Relaxed crystal structures

Ba4Zr3O8Se2 (I4/mmm), relaxed in r2SCAN:
{"group": "I4/mmm", "cell": {"a": 4.287, "c": 33.227}, "sites": [["Zr", "2a", 0, 0, 0], ["Zr", "4e", 0, 0, 0.1244], ["Ba", "4e", 0, 0, 0.437], ["Ba", "4e", 0, 0, 0.311], ["O", "4c", 0, 0.5, 0], ["O", "4e", 0, 0, 0.0627], ["O", "8g", 0, 0.5, 0.1239], ["Se", "4e", 0, 0, 0.2085]]}

Ba3B12Se2 (I4/mmm), relaxed in r2SCAN:
{"group": "I4/mmm", "cell": {"a": 4.315, "c": 26.739}, "sites": [["Ba", "2b", 0, 0, 0.5], ["Ba", "4e", 0, 0, 0.3343], ["B", "4e", 0, 0, 0.0328], ["B", "16n", 0, 0.2953, 0.0793], ["B", "4e", 0, 0, 0.1241], ["Se", "4e", 0, 0, 0.2001]]}

Li2Ba3B12Se3 (P-4m2), relaxed in r2SCAN:
{"group": "P-4m2", "cell": {"a": 4.336, "c": 16.098}, "sites": [["Ba", "1b", 0.5, 0.5, 0], ["Ba", "2f", 0.5, 0.5, 0.2746], ["B", "2e", 0, 0, 0.0544], ["B", "4j", 0.2948, 0, 0.1314], ["B", "4j", 0.2947, 0, 0.8681], ["B", "2e", 0, 0, 0.2061], ["Se", "2e", 0, 0, 0.3325], ["Se", "1c", 0.5, 0.5, 0.5], ["Li", "2g", 0, 0.5, 0.4463]]}

KLiBa2B12Se2 (Imm2), relaxed in r2SCAN:
{"group": "Imm2", "cell": {"a": 4.299, "b": 4.301, "c": 27.379}, "sites": [["Ba", "2a", 0, 0, 0.5], ["Ba", "2a", 0, 0, 0.341], ["K", "2a", 0, 0, 0.6501], ["B", "2a", 0, 0, 0.0288], ["B", "2a", 0, 0, 0.9647], ["B", "4c", 0.296, 0, 0.074], ["B", "4d", 0, 0.2958, 0.0743], ["B", "4c", 0.2957, 0, 0.919], ["B", "4d", 0, 0.2958, 0.9194], ["B", "2a", 0, 0, 0.1176], ["B", "2a", 0, 0, 0.8754], ["Se", "2a", 0, 0, 0.1927], ["Se", "2a", 0, 0, 0.7998], ["Li", "2b", 0, 0.5, 0.2371]]}

KLiBa2B12Se2 (C2221), relaxed in r2SCAN:
{"group": "C222_1", "cell": {"a": 27.476, "b": 6.077, "c": 6.076}, "sites": [["Ba", "4a", 0.7503, 0, 0], ["Ba", "4a", 0.5955, 0, 0], ["K", "4a", 0.9036, 0, 0], ["B", "4a", 0.2821, 0, 0], ["B", "4a", 0.2182, 0, 0], ["B", "4a", 0.3709, 0, 0], ["B", "4a", 0.1296, 0, 0], ["B", "8c", 0.3271, 0.1484, 0.1472], ["B", "8c", 0.3275, 0.1483, 0.8528], ["B", "8c", 0.1728, 0.1472, 0.1483], ["B", "8c", 0.1731, 0.1472, 0.8516], ["Se", "4a", 0.4465, 0, 0], ["Se", "4a", 0.0547, 0, 0], ["Li", "4b", 0, 0.2302, 0.25]]}

KBa2CuB12Se2 (C2221), relaxed in r2SCAN:
{"group": "C222_1", "cell": {"a": 26.693, "b": 6.075, "c": 6.075}, "sites": [["Ba", "4a", 0.7503, 0, 0], ["Ba", "4a", 0.5908, 0, 0], ["K", "4a", 0.908, 0, 0], ["B", "4a", 0.2831, 0, 0], ["B", "4a", 0.2172, 0, 0], ["B", "4a", 0.3743, 0, 0], ["B", "4a", 0.126, 0, 0], ["B", "8c", 0.3292, 0.1484, 0.1474], ["B", "8c", 0.3298, 0.1484, 0.8527], ["B", "8c", 0.1704, 0.1472, 0.1483], ["B", "8c", 0.171, 0.1474, 0.8516], ["Se", "4a", 0.4523, 0, 0], ["Se", "4a", 0.0485, 0, 0], ["Cu", "4b", 0, 0.2381, 0.25]]}

KBaB6Se (C2221), relaxed in r2SCAN:
{"group": "C222_1", "cell": {"a": 31.048, "b": 6.086, "c": 6.086}, "sites": [["Ba", "4a", 0.7503, 0, 0], ["Ba", "4a", 0.6139, 0, 0], ["K", "4a", 0.8862, 0, 0], ["B", "4a", 0.2784, 0, 0], ["B", "4a", 0.2218, 0, 0], ["B", "4a", 0.357, 0, 0], ["B", "4a", 0.1433, 0, 0], ["B", "8c", 0.3183, 0.1483, 0.1471], ["B", "8c", 0.3184, 0.1483, 0.8529], ["B", "8c", 0.1818, 0.1471, 0.1483], ["B", "8c", 0.1818, 0.1471, 0.8517], ["Se", "4a", 0.4237, 0, 0], ["Se", "4a", 0.0769, 0, 0], ["K", "4b", 0, 0.2371, 0.25]]}

KNaBa2B12Se2 (C2221), relaxed in r2SCAN:
{"group": "C222_1", "cell": {"a": 29.266, "b": 6.081, "c": 6.081}, "sites": [["Ba", "4a", 0.7503, 0, 0], ["Ba", "4a", 0.6054, 0, 0], ["K", "4a", 0.8943, 0, 0], ["B", "4a", 0.2801, 0, 0], ["B", "4a", 0.2201, 0, 0], ["B", "4a", 0.3635, 0, 0], ["B", "4a", 0.1369, 0, 0], ["B", "8c", 0.3225, 0.1483, 0.1471], ["B", "8c", 0.3226, 0.1483, 0.8529], ["B", "8c", 0.1776, 0.1471, 0.1483], ["B", "8c", 0.1777, 0.1472, 0.8516], ["Se", "4a", 0.4344, 0, 0], ["Se", "4a", 0.0666, 0, 0], ["Na", "4b", 0, 0.2323, 0.25]]}

KNaBa2B12Se2 (I-4m2), relaxed in r2SCAN:
{"group": "I-4m2", "cell": {"a": 4.307, "c": 29.386}, "sites": [["K", "2b", 0, 0, 0.5], ["Ba", "4e", 0, 0, 0.361], ["B", "4e", 0, 0, 0.0294], ["B", "8i", 0.2958, 0, 0.071], ["B", "8i", 0.2957, 0, 0.9289], ["B", "4e", 0, 0, 0.1117], ["Se", "4e", 0, 0, 0.1836], ["Na", "2c", 0, 0.5, 0.25]]}

NaBaB6Se (C2221), relaxed in r2SCAN:
{"group": "C222_1", "cell": {"a": 29.192, "b": 6.047, "c": 6.046}, "sites": [["Ba", "4a", 0.7501, 0, 0], ["Ba", "4a", 0.6044, 0, 0], ["Na", "4a", 0.8867, 0, 0], ["B", "4a", 0.2803, 0, 0], ["B", "4a", 0.2201, 0, 0], ["B", "4a", 0.3641, 0, 0], ["B", "4a", 0.1366, 0, 0], ["B", "8c", 0.3228, 0.1486, 0.1473], ["B", "8c", 0.323, 0.1486, 0.8528], ["B", "8c", 0.1773, 0.1473, 0.1487], ["B", "8c", 0.1775, 0.1473, 0.8513], ["Se", "4a", 0.4347, 0, 0], ["Se", "4a", 0.0668, 0, 0], ["Na", "4b", 0, 0.2243, 0.25]]}

NaLiBa2B12Se2 (C2221), relaxed in r2SCAN:
{"group": "C222_1", "cell": {"a": 27.437, "b": 6.042, "c": 6.041}, "sites": [["Ba", "4a", 0.75, 0, 0], ["Ba", "4a", 0.5945, 0, 0], ["Na", "4a", 0.8947, 0, 0], ["B", "4a", 0.2823, 0, 0], ["B", "4a", 0.2182, 0, 0], ["B", "4a", 0.3714, 0, 0], ["B", "4a", 0.1294, 0, 0], ["B", "8c", 0.3274, 0.1486, 0.1474], ["B", "8c", 0.3278, 0.1486, 0.8527], ["B", "8c", 0.1726, 0.1474, 0.1486], ["B", "8c", 0.1729, 0.1474, 0.8514], ["Se", "4a", 0.4465, 0, 0], ["Se", "4a", 0.0552, 0, 0], ["Li", "4b", 0, 0.2209, 0.25]]}

KNa3Ba4B24Se4 (C2), relaxed in r2SCAN:
{"group": "C2", "cell": {"a": 6.064, "b": 29.229, "c": 6.063, "beta": 89.98}, "sites": [["Ba", "2a", 0, 0.7502, 0], ["Ba", "2b", 0, 0.2498, 0.5], ["Ba", "2a", 0, 0.6047, 0], ["Ba", "2b", 0, 0.3949, 0.5], ["K", "2a", 0, 0.8946, 0], ["Na", "2b", 0, 0.1138, 0.5], ["B", "2a", 0, 0.2801, 0], ["B", "2b", 0, 0.7196, 0.5], ["B", "2a", 0, 0.2199, 0], ["B", "2b", 0, 0.7797, 0.5], ["B", "2a", 0, 0.3637, 0], ["B", "2b", 0, 0.6361, 0.5], ["B", "2a", 0, 0.1365, 0], ["B", "2b", 0, 0.8631, 0.5], ["B", "4c", 0.1484, 0.3225, 0.1472], ["B", "4c", 0.1484, 0.3226, 0.8528], ["B", "4c", 0.1472, 0.1772, 0.1485], ["B", "4c", 0.1472, 0.1774, 0.8515], ["B", "4c", 0.8515, 0.6772, 0.6472], ["B", "4c", 0.8515, 0.677, 0.3529], ["B", "4c", 0.8527, 0.8224, 0.6485], ["B", "4c", 0.8528, 0.8222, 0.3515], ["Se", "2a", 0, 0.4348, 0], ["Se", "2b", 0, 0.5657, 0.5], ["Se", "2a", 0, 0.0667, 0], ["Se", "2b", 0, 0.9334, 0.5], ["Na", "4c", 0.2278, 0.0009, 0.2557]]}

NaLiBa2B12Se2 (C2/m), relaxed in r2SCAN:
{"group": "C2/m", "cell": {"a": 27.586, "b": 4.269, "c": 8.553, "beta": 99.75}, "sites": [["Ba", "4i", 0.5004, 0, 0.2501], ["Ba", "4i", 0.6609, 0, 0.3486], ["Na", "4i", 0.6436, 0, 0.8194], ["B", "4i", 0.0326, 0, 0.0182], ["B", "4i", 0.0322, 0, 0.5173], ["B", "4i", 0.0792, 0, 0.1905], ["B", "4i", 0.0773, 0, 0.8932], ["B", "4i", 0.077, 0, 0.6911], ["B", "4i", 0.0789, 0, 0.3965], ["B", "8j", 0.0785, 0.2966, 0.0414], ["B", "8j", 0.0777, 0.296, 0.5442], ["B", "4i", 0.122, 0, 0.0598], ["B", "4i", 0.1218, 0, 0.574], ["Se", "4i", 0.1976, 0, 0.0972], ["Se", "4i", 0.1963, 0, 0.6198], ["Li", "4i", 0.2473, 0, 0.8787]]}

NaLiBa2B12Se2 (C2/m), relaxed in r2SCAN:
{"group": "C2/m", "cell": {"a": 29.486, "b": 4.299, "c": 8.582, "beta": 98.13}, "sites": [["Ba", "4i", 0.4988, 0, 0.2499], ["Ba", "4i", 0.6455, 0, 0.3281], ["Li", "4i", 0.1432, 0, 0.8157], ["B", "4i", 0.0303, 0, 0.015], ["B", "4i", 0.0299, 0, 0.5142], ["B", "4i", 0.0728, 0, 0.1832], ["B", "4i", 0.0724, 0, 0.8872], ["B", "4i", 0.0722, 0, 0.6823], ["B", "4i", 0.0724, 0, 0.3879], ["B", "8j", 0.0728, 0.2969, 0.0356], ["B", "8j", 0.0721, 0.2964, 0.5349], ["B", "4i", 0.1133, 0, 0.0527], ["B", "4i", 0.1131, 0, 0.5569], ["Se", "4i", 0.1853, 0, 0.0865], ["Se", "4i", 0.1833, 0, 0.5845], ["Na", "4i", 0.2489, 0, 0.8453]]}
